Relaxed crystal structures

MnGeI4 (C2/m), relaxed in r2SCAN+rVV10:
{"group": "C2/m", "cell": {"a": 15.458, "b": 4.169, "c": 7.263, "beta": 117.76}, "sites": [["Mn", "2a", 0, 0, 0], ["Ge", "2d", 0, 0.5, 0.5], ["I", "4i", 0.1248, 0, 0.8004], ["I", "4i", 0.3778, 0, 0.7188]]}

InCrCl6 (C2), relaxed in r2SCAN+rVV10:
{"group": "C2", "cell": {"a": 6.213, "b": 10.743, "c": 6.168, "beta": 109.24}, "sites": [["In", "2a", 0, 0, 0], ["Cr", "2a", 0, 0.6671, 0], ["Cl", "4c", 0.2231, 0.8232, 0.2391], ["Cl", "4c", 0.2319, 0.6631, 0.766], ["Cl", "4c", 0.2374, 0.5151, 0.237]]}

CaMnI4 (C2/m), relaxed in r2SCAN+rVV10:
{"group": "C2/m", "cell": {"a": 15.661, "b": 4.279, "c": 7.476, "beta": 118.06}, "sites": [["Ca", "2a", 0, 0, 0], ["Mn", "2d", 0, 0.5, 0.5], ["I", "4i", 0.122, 0, 0.7712], ["I", "4i", 0.3744, 0, 0.6894]]}

MnHfBr6 (P-31c), relaxed in r2SCAN+rVV10:
{"group": "P-31c", "cell": {"a": 6.627, "c": 12.434}, "sites": [["Mn", "2a", 0, 0, 0.25], ["Hf", "2c", "1/3", "2/3", 0.25], ["Br", "12i", 0.0181, 0.3404, 0.1279]]}

MnHfBr6 (R3), relaxed in r2SCAN+rVV10:
{"group": "R3", "cell": {"a": 6.624, "c": 18.685}, "sites": [["Mn", "3a", 0, 0, 0], ["Hf", "3a", 0, 0, 0.3326], ["Br", "9b", 0.0183, 0.3394, 0.9182], ["Br", "9b", 0.6589, 0.9826, 0.0807]]}

CrOF (Pmmn), relaxed in r2SCAN:
{"group": "Pmmn", "origin": 2, "cell": {"a": 2.991, "b": 3.881, "c": 5.735}, "sites": [["Cr", "2a", 0.25, 0.25, 0.1497], ["O", "2b", 0.25, 0.75, 0.0793], ["F", "2b", 0.25, 0.75, 0.6347]]}
